Relaxed structures from a DFT study of these cases:
- bis(ethylcyclopentadienyl)ruthenium adsorbed on a full inhibitor layer of bis(dimethylamino)dimethylsilane (bound by SiMe2(NMe2)2 + H* → SiC4H12N* + C2H7N; 1.4 per nm²) on Cu2O(100) with 5.6 bridging OH per nm² (a model of copper's native oxide)
- the reaction Ru(EtCp)2 → C14H17Ru* + H* (by C-H scission, and then H2O leaves to the gas; Ru(EtCp)2 = bis(ethylcyclopentadienyl)ruthenium) at a full inhibitor layer of bis(dimethylamino)dimethylsilane (bound by SiMe2(NMe2)2 + H* → SiC4H12N* + C2H7N; 1.4 per nm²) on Cu2O(100) with 5.6 bridging OH per nm² (a model of copper's native oxide)
- the reaction O-[C4H12NSi]* + Ru(EtCp)2 → O-Ru(EtCp)* + [C4H12NSi]EtCp (Ru(EtCp)2 = bis(ethylcyclopentadienyl)ruthenium) at a full inhibitor layer of bis(dimethylamino)dimethylsilane (bound by SiMe2(NMe2)2 + H* → SiC4H12N* + C2H7N; 1.4 per nm²) on Cu2O(100) with 5.6 bridging OH per nm² (a model of copper's native oxide)
- bis(ethylcyclopentadienyl)ruthenium adsorbed on a full inhibitor layer of bis(dimethylamino)dimethylsilane (bound by SiMe2(NMe2)2 + H* → SiC4H12N* + C2H7N; 1.4 per nm²), less one molecule per cell, on Cu2O(100) with 5.6 bridging OH per nm² (a model of copper's native oxide)
- the reaction Ru(EtCp)2 → C14H17Ru* + H* (by C-H scission, and then H2O leaves to the gas; Ru(EtCp)2 = bis(ethylcyclopentadienyl)ruthenium) at a full inhibitor layer of bis(dimethylamino)dimethylsilane (bound by SiMe2(NMe2)2 + H* → SiC4H12N* + C2H7N; 1.4 per nm²), less one molecule per cell, on Cu2O(100) with 5.6 bridging OH per nm² (a model of copper's native oxide)
- the reaction O-[C4H12NSi]* + Ru(EtCp)2 → O-Ru(EtCp)* + [C4H12NSi]EtCp (Ru(EtCp)2 = bis(ethylcyclopentadienyl)ruthenium) at a full inhibitor layer of bis(dimethylamino)dimethylsilane (bound by SiMe2(NMe2)2 + H* → SiC4H12N* + C2H7N; 1.4 per nm²), less one molecule per cell, on Cu2O(100) with 5.6 bridging OH per nm² (a model of copper's native oxide)

They can include metastable forms and reference structures, such as a clean host or a free molecule. Learned potentials proposed many of the starting structures, and made any amorphous part.

A slab (C22Cu64H56N2O40RuSi2), relaxed in r2SCAN+rVV10 with the first 56 atoms held:
187
Lattice="11.9648 0 0 0 11.9648 0 0 0 30" pbc="T T F"
H 2.984 0.804 6.008
H 8.967 0.816 6.012
H 5.975 3.802 6.002
H 11.955 3.81 6.005
H 2.991 6.791 6.003
H 8.97 6.787 6
H 5.982 9.79 6.003
H 11.963 9.783 6.015
O 5.976 2.989 6.521
O 11.957 2.994 6.521
O 2.989 5.976 6.522
O 8.971 5.975 6.521
O 5.98 8.975 6.521
O 11.962 8.967 6.53
O 2.984 11.954 6.526
O 8.966 11.963 6.525
Cu 1.565 0.014 7.71
Cu 4.402 0.014 7.711
Cu 7.549 0.019 7.712
Cu 10.384 0.017 7.71
Cu 1.411 3.013 7.706
Cu 4.558 3.011 7.706
Cu 7.394 3.013 7.707
Cu 10.54 3.014 7.707
Cu 1.57 6.001 7.707
Cu 4.406 5.999 7.709
Cu 7.552 5.999 7.706
Cu 10.388 6.001 7.708
Cu 1.416 8.988 7.714
Cu 4.563 8.997 7.707
Cu 7.397 8.995 7.708
Cu 10.542 8.988 7.713
O 5.975 0.001 8.656
O 2.984 2.989 8.651
O 8.967 2.991 8.653
O 5.98 5.982 8.652
O 11.962 5.983 8.652
O 2.992 8.972 8.655
O 8.968 8.971 8.656
O 11.957 11.963 8.655
Cu 2.983 1.487 9.713
Cu 5.978 1.505 9.71
Cu 8.969 1.488 9.714
Cu 11.959 1.503 9.708
Cu 2.985 4.491 9.708
Cu 5.98 4.481 9.716
Cu 8.97 4.493 9.71
Cu 11.96 4.482 9.714
Cu 2.989 7.469 9.715
Cu 5.978 7.486 9.708
Cu 8.969 7.469 9.718
Cu 11.961 7.485 9.71
Cu 2.986 10.476 9.71
Cu 5.977 10.463 9.717
Cu 8.969 10.476 9.71
Cu 11.958 10.46 9.715
O 8.966 0 10.791
O 6.018 2.99 10.794
O 11.876 2.989 10.79
O 2.987 5.975 10.783
O 9.041 5.98 10.783
O 5.935 8.972 10.791
O 11.938 8.97 10.795
O 3.029 11.959 10.793
Cu 1.432 2.939 11.817
Cu 4.489 2.945 11.814
Cu 4.509 5.97 11.816
Cu 7.554 5.994 11.844
Cu 7.504 0.008 11.9
Cu 10.464 0.016 11.855
Cu 7.472 3.029 11.92
Cu 10.419 3.019 11.918
Cu 1.512 5.938 11.876
Cu 10.511 5.961 11.883
Cu 1.461 8.937 11.873
Cu 4.426 8.949 11.852
Cu 7.422 8.988 11.872
Cu 10.438 8.982 11.863
Cu 1.526 11.953 11.854
Cu 4.52 11.956 11.881
O 2.959 2.866 12.833
O 0.013 0.024 12.899
O 6.034 5.975 12.85
O 8.93 9.016 12.92
O 6.016 0.015 12.972
O 8.943 3.081 13.024
O 0.032 5.917 12.961
O 2.946 8.9 12.951
Cu 2.956 4.436 13.786
Cu 5.865 4.399 13.766
Cu 3.064 7.284 13.846
Cu 0.002 7.529 13.835
Cu 5.837 7.525 13.805
Cu 0.022 10.415 13.842
Cu 5.786 10.378 13.844
Cu 2.98 1.34 13.858
Cu 9.051 1.484 13.919
Cu 0.036 1.562 13.901
Cu 5.866 1.582 13.91
Cu 0.046 4.345 13.914
Cu 9.037 7.467 13.899
Cu 2.973 10.504 13.863
Cu 9.067 10.588 13.863
Cu 9.118 4.656 13.963
O 5.687 3.046 15.004
O 3.032 5.826 14.99
O 5.549 8.926 14.959
O 11.962 8.973 14.976
O 9.1 0.035 15.065
O 0.053 2.944 15.131
O 9.136 6.092 15.134
O 2.955 11.915 15.084
H 9.94 0.044 15.544
H 3.847 5.645 15.51
H 0.905 2.941 15.587
H 9.983 6.21 15.592
H 3.795 11.902 15.562
H 6.2 8.969 15.673
H 6.78 5.974 16.218
H 6.783 11.734 16.339
H 1.025 6.123 16.385
H 2.628 7.901 16.37
H 2.653 9.658 16.488
Si 5.71 3.36 16.614
H 8.12 3.921 16.591
Si 0.323 8.844 16.586
H 8.62 9.806 16.618
H 5.479 7.019 16.81
N 5.046 4.961 16.899
C 2.163 8.756 16.867
H 0.141 11.247 16.931
H 3.659 2.009 16.99
H 11.531 5.311 16.967
C 5.997 6.067 16.976
C 6.695 10.887 17.007
H 7.848 2.248 17.091
C 7.477 3.273 17.196
C 0.262 6.138 17.168
N 11.528 7.414 17.202
C 7.686 9.863 17.16
H 5.14 1.135 17.414
C 11.638 10.383 17.417
H 10.554 10.508 17.369
C 4.639 2.103 17.468
H 3.494 6.09 17.75
H 3.227 4.35 17.774
C 3.987 5.123 17.891
H 2.375 8.683 17.938
C 5.605 10.565 17.878
H 6.486 6.119 17.961
H 9.693 6.7 17.959
H 4.685 11.12 17.995
H 0.756 5.916 18.129
C 7.208 8.93 18.138
H 7.595 3.572 18.242
C 10.474 7.437 18.196
H 10.004 8.419 18.243
H 4.485 2.323 18.527
H 7.733 8.05 18.474
H 11.929 10.412 18.471
C 5.916 9.358 18.584
H 9.356 1.08 18.785
H 4.367 5.089 18.924
H 4.374 7.96 18.957
Ru 7.407 10.894 19.056
H 10.855 7.196 19.202
C 8.803 0.532 19.534
C 5.007 8.645 19.535
H 6.912 1.711 19.724
C 7.508 0.867 20.037
H 4.329 9.377 19.985
H 10.16 10.78 20.017
H 4.466 0.138 20.223
H 6.361 7.08 20.199
C 9.228 11.299 20.186
C 5.725 7.859 20.625
C 7.123 11.844 21.004
H 4.891 1.632 21.058
C 8.196 10.901 21.089
C 4.69 0.568 21.201
H 6.36 8.518 21.218
H 5.009 7.372 21.289
H 8.216 10.031 21.73
H 3.802 0.483 21.83
C 5.88 11.827 21.839
H 5.621 10.787 22.061
H 6.102 0.332 22.806

A slab (C22Cu64H56N2O40RuSi2), relaxed in r2SCAN+rVV10 with the first 56 atoms held:
187
Lattice="11.9648 0 0 0 11.9648 0 0 0 30" pbc="T T F"
H 2.984 0.804 6.008
H 8.967 0.816 6.012
H 5.975 3.802 6.002
H 11.955 3.81 6.005
H 2.991 6.791 6.003
H 8.97 6.787 6
H 5.982 9.79 6.003
H 11.963 9.783 6.015
O 5.976 2.989 6.521
O 11.957 2.994 6.521
O 2.989 5.976 6.522
O 8.971 5.975 6.521
O 5.98 8.975 6.521
O 11.962 8.967 6.53
O 2.984 11.954 6.526
O 8.966 11.963 6.525
Cu 1.565 0.014 7.71
Cu 4.402 0.014 7.711
Cu 7.549 0.019 7.712
Cu 10.384 0.017 7.71
Cu 1.411 3.013 7.706
Cu 4.558 3.011 7.706
Cu 7.394 3.013 7.707
Cu 10.54 3.014 7.707
Cu 1.57 6.001 7.707
Cu 4.406 5.999 7.709
Cu 7.552 5.999 7.706
Cu 10.388 6.001 7.708
Cu 1.416 8.988 7.714
Cu 4.563 8.997 7.707
Cu 7.397 8.995 7.708
Cu 10.542 8.988 7.713
O 5.975 0.001 8.656
O 2.984 2.989 8.651
O 8.967 2.991 8.653
O 5.98 5.982 8.652
O 11.962 5.983 8.652
O 2.992 8.972 8.655
O 8.968 8.971 8.656
O 11.957 11.963 8.655
Cu 2.983 1.487 9.713
Cu 5.978 1.505 9.71
Cu 8.969 1.488 9.714
Cu 11.959 1.503 9.708
Cu 2.985 4.491 9.708
Cu 5.98 4.481 9.716
Cu 8.97 4.493 9.71
Cu 11.96 4.482 9.714
Cu 2.989 7.469 9.715
Cu 5.978 7.486 9.708
Cu 8.969 7.469 9.718
Cu 11.961 7.485 9.71
Cu 2.986 10.476 9.71
Cu 5.977 10.463 9.717
Cu 8.969 10.476 9.71
Cu 11.958 10.46 9.715
O 8.95 0 10.791
O 6.017 2.99 10.797
O 11.867 2.988 10.79
O 3.059 5.976 10.78
O 9.006 5.981 10.788
O 5.94 8.972 10.788
O 11.904 8.969 10.787
O 3.048 11.96 10.794
Cu 10.456 0.024 11.846
Cu 1.431 2.93 11.81
Cu 4.49 2.941 11.826
Cu 1.558 5.913 11.833
Cu 10.51 5.935 11.844
Cu 4.565 5.977 11.845
Cu 1.447 8.952 11.83
Cu 4.429 8.965 11.84
Cu 1.536 11.958 11.844
Cu 4.536 0.011 11.891
Cu 7.5 0.03 11.917
Cu 7.454 3.048 11.948
Cu 10.403 3.018 11.916
Cu 7.54 5.998 11.884
Cu 7.407 8.991 11.89
Cu 10.403 8.986 11.852
O 2.952 2.858 12.837
O 0.013 0.028 12.878
O 0.059 5.851 12.886
O 6.053 5.98 12.94
O 2.929 8.939 12.905
O 8.912 9.023 12.934
O 6.022 0.055 13.002
O 8.934 3.098 13.04
Cu 2.98 4.461 13.746
Cu 0.064 7.473 13.744
Cu 2.981 1.314 13.847
Cu 5.759 4.345 13.756
Cu 3.02 7.324 13.798
Cu 5.779 7.567 13.833
Cu 0.038 10.402 13.793
Cu 9.086 1.498 13.922
Cu 0.055 1.552 13.898
Cu 0.09 4.31 13.895
Cu 9.136 7.471 13.884
Cu 5.751 10.421 13.867
Cu 2.938 10.518 13.856
Cu 9.086 10.593 13.87
Cu 5.798 1.595 13.974
Cu 9.266 4.654 13.97
O 3.052 5.868 14.942
O 0.033 8.921 14.88
O 5.436 8.978 14.974
O 9.15 0.043 15.06
O 0.087 2.926 15.135
O 5.61 3.041 15.093
O 9.359 6.108 15.106
O 2.967 11.905 15.102
H 3.912 5.773 15.416
H 9.99 0.045 15.536
H 10.207 6.296 15.546
H 3.833 11.851 15.531
H 0.928 2.9 15.609
H 6.033 9.026 15.735
H 7.176 5.166 15.798
H 6.602 6.771 16.233
H 2.599 7.897 16.327
H 1.058 6.055 16.376
H 7.087 11.806 16.4
H 2.719 3.687 16.506
Si 0.268 8.767 16.5
Si 5.162 3.451 16.611
C 6.618 5.724 16.553
H 8.4 9.481 16.596
H 3.165 1.977 16.652
N 5.261 5.204 16.694
H 2.579 9.629 16.667
H 0.016 11.156 16.819
C 2.084 8.679 16.89
C 3.398 2.986 17.003
H 11.606 5.198 16.996
N 11.456 7.305 17.049
C 0.279 6.08 17.142
C 6.816 10.995 17.061
C 7.531 9.76 17.176
H 10.431 10.381 17.209
C 11.516 10.288 17.302
H 7.394 2.939 17.509
H 7.185 5.667 17.496
H 4.576 6.972 17.587
C 6.369 2.714 17.819
H 3.516 5.579 17.819
C 4.56 5.893 17.773
H 9.673 6.512 17.843
H 6.294 1.63 17.914
C 10.38 7.33 18.027
H 9.825 8.267 17.977
H 2.216 8.466 17.956
C 5.715 10.94 17.971
H 3.197 3.025 18.078
H 0.763 5.975 18.127
H 4.972 11.711 18.122
C 6.872 8.956 18.165
H 11.766 10.341 18.364
H 7.178 7.968 18.475
C 5.744 9.687 18.665
H 10.033 0.39 18.827
H 6.216 3.141 18.815
H 5.025 5.717 18.757
H 10.757 7.216 19.056
H 3.926 8.713 19.13
Ru 7.583 10.786 19.097
C 9.369 11.951 19.575
C 4.734 9.223 19.666
H 7.88 1.626 19.848
H 10.221 9.917 19.989
C 8.225 0.642 20.122
H 4.277 10.102 20.132
C 9.468 10.664 20.187
H 5.722 7.395 20.299
H 5.107 0.758 20.364
C 5.286 8.294 20.739
C 8.387 10.534 21.109
C 7.607 11.733 21.074
H 5.939 2.057 21.216
C 5.458 1.085 21.345
H 6.066 8.791 21.315
H 4.496 7.977 21.421
H 8.192 9.676 21.735
C 6.422 0.066 21.939
H 4.593 1.228 21.994
H 5.893 11.095 22.146
H 6.78 0.431 22.909

A slab (C22Cu64H56N2O40RuSi2), relaxed in r2SCAN+rVV10 with the first 56 atoms held:
187
Lattice="11.9648 0 0 0 11.9648 0 0 0 30" pbc="T T F"
H 2.984 0.804 6.008
H 8.967 0.816 6.012
H 5.975 3.802 6.002
H 11.955 3.81 6.005
H 2.991 6.791 6.003
H 8.97 6.787 6
H 5.982 9.79 6.003
H 11.963 9.783 6.015
O 5.976 2.989 6.521
O 11.957 2.994 6.521
O 2.989 5.976 6.522
O 8.971 5.975 6.521
O 5.98 8.975 6.521
O 11.962 8.967 6.53
O 2.984 11.954 6.526
O 8.966 11.963 6.525
Cu 1.565 0.014 7.71
Cu 4.402 0.014 7.711
Cu 7.549 0.019 7.712
Cu 10.384 0.017 7.71
Cu 1.411 3.013 7.706
Cu 4.558 3.011 7.706
Cu 7.394 3.013 7.707
Cu 10.54 3.014 7.707
Cu 1.57 6.001 7.707
Cu 4.406 5.999 7.709
Cu 7.552 5.999 7.706
Cu 10.388 6.001 7.708
Cu 1.416 8.988 7.714
Cu 4.563 8.997 7.707
Cu 7.397 8.995 7.708
Cu 10.542 8.988 7.713
O 5.975 0.001 8.656
O 2.984 2.989 8.651
O 8.967 2.991 8.653
O 5.98 5.982 8.652
O 11.962 5.983 8.652
O 2.992 8.972 8.655
O 8.968 8.971 8.656
O 11.957 11.963 8.655
Cu 2.983 1.487 9.713
Cu 5.978 1.505 9.71
Cu 8.969 1.488 9.714
Cu 11.959 1.503 9.708
Cu 2.985 4.491 9.708
Cu 5.98 4.481 9.716
Cu 8.97 4.493 9.71
Cu 11.96 4.482 9.714
Cu 2.989 7.469 9.715
Cu 5.978 7.486 9.708
Cu 8.969 7.469 9.718
Cu 11.961 7.485 9.71
Cu 2.986 10.476 9.71
Cu 5.977 10.463 9.717
Cu 8.969 10.476 9.71
Cu 11.958 10.46 9.715
O 5.995 2.99 10.789
O 11.891 2.99 10.786
O 2.956 5.975 10.787
O 9.055 5.979 10.783
O 5.956 8.973 10.793
O 11.953 8.97 10.798
O 3.029 11.96 10.792
O 8.963 11.963 10.792
Cu 1.436 2.963 11.825
Cu 4.474 2.972 11.817
Cu 4.484 5.987 11.811
Cu 7.553 6 11.825
Cu 7.501 0.003 11.905
Cu 10.466 0 11.851
Cu 7.461 2.996 11.893
Cu 10.425 2.992 11.898
Cu 1.494 5.96 11.903
Cu 10.512 5.975 11.901
Cu 1.478 8.936 11.877
Cu 4.447 8.946 11.853
Cu 7.446 8.993 11.874
Cu 10.461 8.985 11.876
Cu 1.527 11.95 11.852
Cu 4.517 11.958 11.883
O 2.956 2.925 12.849
O 6.026 6.01 12.821
O 0.015 0.007 12.896
O 8.952 9.013 12.931
O 6.01 0.02 12.975
O 8.937 3.004 12.981
O 0.017 5.957 13.001
O 2.968 8.895 12.95
Cu 2.965 1.382 13.843
Cu 5.9 4.441 13.753
Cu 2.96 4.482 13.82
Cu 5.868 7.544 13.811
Cu 2.977 10.517 13.834
Cu 9.07 1.434 13.916
Cu 0.033 1.557 13.882
Cu 5.873 1.6 13.894
Cu 0.036 4.368 13.924
Cu 9.007 4.598 13.889
Cu 3.075 7.293 13.874
Cu 9.01 7.449 13.887
Cu 0.06 7.546 13.916
Cu 0.073 10.403 13.855
Cu 5.806 10.389 13.861
Cu 9.101 10.575 13.885
O 5.728 3.077 14.977
O 3.05 5.854 15.044
O 5.602 8.936 14.979
O 0.106 8.997 15.042
O 2.936 11.94 15.043
O 9.153 0.014 15.094
O 0.028 2.943 15.109
O 9.022 6.026 15.069
H 10.007 0.034 15.547
H 3.871 5.663 15.549
H 9.865 6.023 15.542
H 3.76 11.94 15.548
H 0.866 2.94 15.59
H 6.266 8.982 15.683
H 6.806 5.947 16.219
H 2.873 9.744 16.342
H 6.89 11.693 16.349
H 2.814 7.99 16.421
Si 5.735 3.341 16.596
H 8.148 3.861 16.595
H 11.599 5.702 16.618
Si 0.534 8.995 16.642
H 8.717 9.756 16.619
H 1.287 6.305 16.701
H 5.523 6.994 16.845
C 2.383 8.903 16.84
H 0.338 11.421 16.787
N 5.083 4.936 16.927
H 3.632 2.069 16.96
C 6.04 6.039 16.993
C 6.806 10.855 17.026
H 7.855 2.185 17.071
H 5.08 1.08 17.179
C 7.496 3.213 17.189
C 0.333 6.302 17.232
C 7.791 9.823 17.172
H 10.778 10.693 17.33
C 4.641 2.059 17.383
H 9.729 7.22 17.415
C 11.867 10.597 17.363
N 11.812 7.647 17.464
H 3.557 6.056 17.837
H 3.292 4.315 17.854
H 2.64 8.945 17.903
C 5.729 10.55 17.917
C 4.054 5.087 17.952
H 6.549 6.081 17.968
H 4.816 11.115 18.042
C 10.499 7.663 18.068
H 7.612 3.496 18.239
H 0.46 5.759 18.179
C 7.32 8.904 18.163
H 10.188 8.681 18.305
H 0.218 10.724 18.402
H 4.564 2.158 18.468
H 7.84 8.021 18.499
C 6.039 9.347 18.626
H 9.484 1.075 18.74
H 4.467 5.046 18.973
H 10.499 7.088 19.004
H 4.485 7.973 19.041
Ru 7.553 10.874 19.063
C 8.954 0.521 19.501
C 5.144 8.649 19.6
H 7.066 1.693 19.748
C 7.672 0.85 20.04
H 10.339 10.786 19.958
H 4.488 9.392 20.066
C 9.405 11.293 20.143
H 6.483 7.059 20.234
H 4.643 0.081 20.305
C 5.879 7.856 20.673
C 7.32 11.827 21.019
H 5.073 1.593 21.106
C 8.401 10.891 21.075
H 6.548 8.504 21.241
C 4.887 0.529 21.27
H 5.173 7.392 21.364
H 8.448 10.027 21.722
H 4.018 0.445 21.924
C 6.101 11.81 21.886
H 5.859 10.77 22.128
H 6.343 0.329 22.841

A slab (C8Cu64H38N2O40Si2), relaxed in r2SCAN+rVV10 with the first 56 atoms held:
154
Lattice="11.9648 0 0 0 11.9648 0 0 0 27.5" pbc="T T F"
H 2.984 0.804 6.008
H 8.967 0.816 6.012
H 5.975 3.802 6.002
H 11.955 3.81 6.005
H 2.991 6.791 6.003
H 8.97 6.787 6
H 5.982 9.79 6.003
H 11.963 9.783 6.015
O 5.976 2.989 6.521
O 11.957 2.994 6.521
O 2.989 5.976 6.522
O 8.971 5.975 6.521
O 5.98 8.975 6.521
O 11.962 8.967 6.53
O 2.984 11.954 6.526
O 8.966 11.963 6.525
Cu 1.565 0.014 7.71
Cu 4.402 0.014 7.711
Cu 7.549 0.019 7.711
Cu 10.384 0.017 7.71
Cu 1.411 3.013 7.706
Cu 4.558 3.011 7.706
Cu 7.394 3.013 7.707
Cu 10.54 3.014 7.707
Cu 1.57 6.001 7.706
Cu 4.406 5.999 7.708
Cu 7.552 5.999 7.706
Cu 10.388 6.001 7.708
Cu 1.416 8.988 7.714
Cu 4.563 8.997 7.706
Cu 7.397 8.995 7.708
Cu 10.542 8.988 7.713
O 5.975 0.001 8.656
O 2.984 2.989 8.651
O 8.967 2.991 8.653
O 5.98 5.982 8.652
O 11.962 5.983 8.652
O 2.992 8.972 8.655
O 8.968 8.971 8.656
O 11.957 11.963 8.655
Cu 2.983 1.487 9.713
Cu 5.978 1.505 9.71
Cu 8.969 1.488 9.714
Cu 11.959 1.503 9.708
Cu 2.985 4.491 9.708
Cu 5.98 4.481 9.716
Cu 8.97 4.493 9.71
Cu 11.96 4.482 9.714
Cu 2.989 7.469 9.715
Cu 5.978 7.486 9.708
Cu 8.969 7.469 9.718
Cu 11.961 7.485 9.71
Cu 2.986 10.476 9.71
Cu 5.977 10.463 9.717
Cu 8.969 10.476 9.71
Cu 11.958 10.46 9.715
O 8.972 0 10.791
O 6.023 2.992 10.795
O 11.908 2.986 10.788
O 3.039 5.976 10.783
O 8.994 5.979 10.784
O 0.018 8.969 10.794
O 5.899 8.974 10.793
O 2.966 11.96 10.794
Cu 1.458 2.955 11.828
Cu 4.503 2.974 11.826
Cu 1.551 5.92 11.848
Cu 10.498 5.933 11.836
Cu 7.407 8.999 11.84
Cu 10.457 8.977 11.821
Cu 7.473 0.008 11.857
Cu 7.491 3.037 11.906
Cu 10.444 2.991 11.907
Cu 4.532 6.023 11.853
Cu 7.52 6.04 11.869
Cu 1.474 8.923 11.919
Cu 4.422 8.957 11.899
Cu 1.479 11.934 11.878
Cu 4.461 11.963 11.865
Cu 10.451 11.959 11.884
O 5.97 0.025 12.92
O 2.981 2.929 12.855
O 0.044 5.864 12.88
O 6.027 6.108 12.922
O 8.935 9.017 12.853
O 11.949 11.918 12.95
O 8.967 3.053 13.006
O 2.951 8.901 13.017
Cu 2.944 1.379 13.843
Cu 3.011 4.488 13.826
Cu 5.945 4.486 13.769
Cu 8.973 7.463 13.83
Cu 11.882 7.461 13.763
Cu 8.908 10.565 13.839
Cu 0.017 1.515 13.909
Cu 8.902 1.456 13.905
Cu 5.938 1.601 13.861
Cu 0.035 4.313 13.867
Cu 9.101 4.637 13.936
Cu 3.109 7.314 13.944
Cu 5.936 7.666 13.898
Cu 11.86 10.337 13.875
Cu 5.899 10.445 13.908
Cu 2.953 10.504 13.916
O 8.88 0.002 15.046
O 5.836 3.077 14.952
O 11.731 8.854 14.952
O 0.029 2.927 15.097
O 3.112 5.853 15.068
O 9.064 6.093 15.061
O 5.865 9.059 15.13
O 2.899 11.953 15.069
H 4.99 9.039 15.541
H 8.042 11.935 15.525
H 3.706 0.022 15.597
H 0.869 2.926 15.574
H 3.937 5.655 15.564
H 9.875 6.296 15.583
H 6.901 5.943 16.243
H 0.894 6.086 16.171
Si 5.858 3.319 16.574
H 8.244 3.951 16.633
Si 11.678 8.642 16.58
H 2.128 8.158 16.716
H 11.63 4.977 16.792
H 3.785 1.999 16.947
N 5.184 4.901 16.929
H 5.607 6.966 16.865
N 11.105 7.014 16.918
H 9.483 9.729 16.903
H 8.049 2.237 16.978
C 0.144 5.949 16.955
C 6.13 6.016 17.014
H 1.804 9.873 16.999
H 10.797 10.884 17.008
H 5.245 1.018 17.13
C 7.621 3.226 17.166
C 1.453 8.86 17.219
C 10.492 9.875 17.298
C 4.8 1.994 17.353
H 3.384 4.248 17.811
H 3.634 5.99 17.839
C 4.138 5.023 17.942
H 9.658 5.823 17.867
H 0.67 5.91 17.922
H 9.3 7.548 17.868
H 6.632 6.061 17.993
C 10.103 6.819 17.965
H 7.707 3.431 18.237
H 1.532 8.695 18.297
H 4.734 2.08 18.44
H 10.447 9.832 18.389
H 4.532 4.96 18.968
H 10.529 6.896 18.977

A slab (C22Cu64H56N2O40RuSi2), relaxed in r2SCAN+rVV10 with the first 56 atoms held:
187
Lattice="11.9648 0 0 0 11.9648 0 0 0 30" pbc="T T F"
H 2.984 0.804 6.008
H 8.967 0.816 6.012
H 5.975 3.802 6.002
H 11.955 3.81 6.005
H 2.991 6.791 6.003
H 8.97 6.787 6
H 5.982 9.79 6.003
H 11.963 9.783 6.015
O 5.976 2.989 6.521
O 11.957 2.994 6.521
O 2.989 5.976 6.522
O 8.971 5.975 6.521
O 5.98 8.975 6.521
O 11.962 8.967 6.53
O 2.984 11.954 6.526
O 8.966 11.963 6.525
Cu 1.565 0.014 7.71
Cu 4.402 0.014 7.711
Cu 7.549 0.019 7.712
Cu 10.384 0.017 7.71
Cu 1.411 3.013 7.706
Cu 4.558 3.011 7.706
Cu 7.394 3.013 7.707
Cu 10.54 3.014 7.707
Cu 1.57 6.001 7.707
Cu 4.406 5.999 7.709
Cu 7.552 5.999 7.706
Cu 10.388 6.001 7.708
Cu 1.416 8.988 7.714
Cu 4.563 8.997 7.707
Cu 7.397 8.995 7.708
Cu 10.542 8.988 7.713
O 5.975 0.001 8.656
O 2.984 2.989 8.651
O 8.967 2.991 8.653
O 5.98 5.982 8.652
O 11.962 5.983 8.652
O 2.992 8.972 8.655
O 8.968 8.971 8.656
O 11.957 11.963 8.655
Cu 2.983 1.487 9.713
Cu 5.978 1.505 9.71
Cu 8.969 1.488 9.714
Cu 11.959 1.503 9.708
Cu 2.985 4.491 9.708
Cu 5.98 4.481 9.716
Cu 8.97 4.493 9.71
Cu 11.96 4.482 9.714
Cu 2.989 7.469 9.715
Cu 5.978 7.486 9.708
Cu 8.969 7.469 9.718
Cu 11.961 7.485 9.71
Cu 2.986 10.476 9.71
Cu 5.977 10.463 9.717
Cu 8.969 10.476 9.71
Cu 11.958 10.46 9.715
O 8.937 0.002 10.8
O 6.036 2.993 10.787
O 11.864 2.986 10.788
O 3.077 5.975 10.777
O 9.006 5.978 10.776
O 5.908 8.976 10.799
O 11.905 8.967 10.792
O 3.072 11.958 10.799
Cu 10.463 0.008 11.836
Cu 1.435 2.912 11.798
Cu 4.504 2.95 11.794
Cu 1.571 5.872 11.815
Cu 10.509 5.89 11.818
Cu 4.583 6.088 11.831
Cu 1.449 8.943 11.844
Cu 4.391 8.967 11.84
Cu 10.385 9.022 11.84
Cu 1.544 11.951 11.825
Cu 7.484 0.005 11.939
Cu 7.474 3.026 11.932
Cu 10.4 2.99 11.918
Cu 7.554 6.128 11.87
Cu 7.405 9.029 11.854
Cu 4.527 11.917 11.946
O 2.976 2.853 12.802
O 0.06 5.755 12.84
O 6.07 6.267 12.918
O 8.887 9.103 12.922
O 0.029 11.956 12.865
O 6.011 0.008 13.044
O 8.931 3.043 13.046
O 2.921 8.935 12.954
Cu 5.907 4.605 13.679
Cu 0.036 7.385 13.664
Cu 2.98 1.334 13.842
Cu 5.85 1.676 13.844
Cu 3 4.413 13.765
Cu 2.973 7.257 13.769
Cu 9.079 7.518 13.823
Cu 0.011 10.362 13.785
Cu 2.826 10.556 13.837
Cu 0.085 1.509 13.906
Cu 0.092 4.239 13.881
Cu 9.175 4.644 13.922
Cu 5.628 7.739 13.928
Cu 9.174 10.644 13.902
Cu 9.254 1.479 13.951
Cu 6.563 11.273 14.675
O 11.941 8.825 14.8
O 5.691 3.213 14.862
O 3.066 5.818 14.946
O 9.671 0.059 15.049
O 9.239 6.125 15.017
H 4.269 9.385 15.039
O 0.136 2.884 15.144
O 2.968 11.922 15.091
O 5.054 8.879 15.338
H 3.906 5.713 15.452
H 10.078 6.305 15.497
H 3.845 11.902 15.504
H 0.997 2.885 15.582
H 5.669 9.573 15.715
H 9.08 0.039 15.818
H 6.906 6.19 16.027
H 0.995 5.796 16.238
H 2.479 7.549 16.327
Si 0.174 8.531 16.405
C 7.122 10.847 16.414
H 8.108 2.589 16.5
Si 5.816 3.539 16.468
H 8.147 4.34 16.571
H 7.861 8.729 16.552
H 2.477 9.304 16.589
N 5.222 5.163 16.812
N 11.337 7.022 16.83
C 1.968 8.368 16.833
C 7.619 3.459 16.946
H 11.566 4.93 16.898
C 6.229 6.227 16.886
H 5.737 7.202 16.895
H 10.522 10.341 16.9
H 3.672 2.463 17.016
C 0.212 5.834 16.999
C 7.821 9.721 16.987
H 4.986 1.301 17.125
H 0.232 10.835 17.075
H 6.988 0.966 17.247
C 4.707 2.333 17.348
C 11.49 10.024 17.282
C 7.364 11.928 17.346
H 9.572 7.85 17.609
H 2.9 11.176 17.699
H 3.424 4.615 17.779
H 9.706 6.102 17.783
H 6.845 6.157 17.796
H 3.814 6.33 17.843
C 10.267 7.042 17.822
C 4.242 5.326 17.887
H 2.056 8.214 17.913
H 7.765 3.414 18.029
H 0.695 5.807 17.989
H 9.872 1.735 18.081
H 4.082 8.645 18.07
C 8.492 10.124 18.19
H 4.734 2.449 18.435
H 11.424 9.908 18.365
C 8.223 11.51 18.411
Ru 6.402 10.354 18.52
H 10.837 0.396 18.687
C 3.159 11.407 18.736
H 3.454 0.492 18.753
H 10.645 7.163 18.849
C 4.574 9.201 18.848
H 9.102 9.504 18.828
H 4.685 5.198 18.887
C 10.079 1.129 18.965
C 4.3 10.562 19.198
H 1.107 11.84 19.321
C 8.809 0.432 19.462
H 1.606 10.171 19.623
C 1.939 11.21 19.64
H 10.497 1.782 19.735
H 6.037 7.716 19.669
C 5.616 8.71 19.69
H 8.065 1.179 19.754
C 5.196 10.908 20.258
H 9.031 11.809 20.357
C 6.005 9.772 20.563
H 2.185 11.464 20.673
H 5.236 11.868 20.752
H 6.775 9.723 21.318
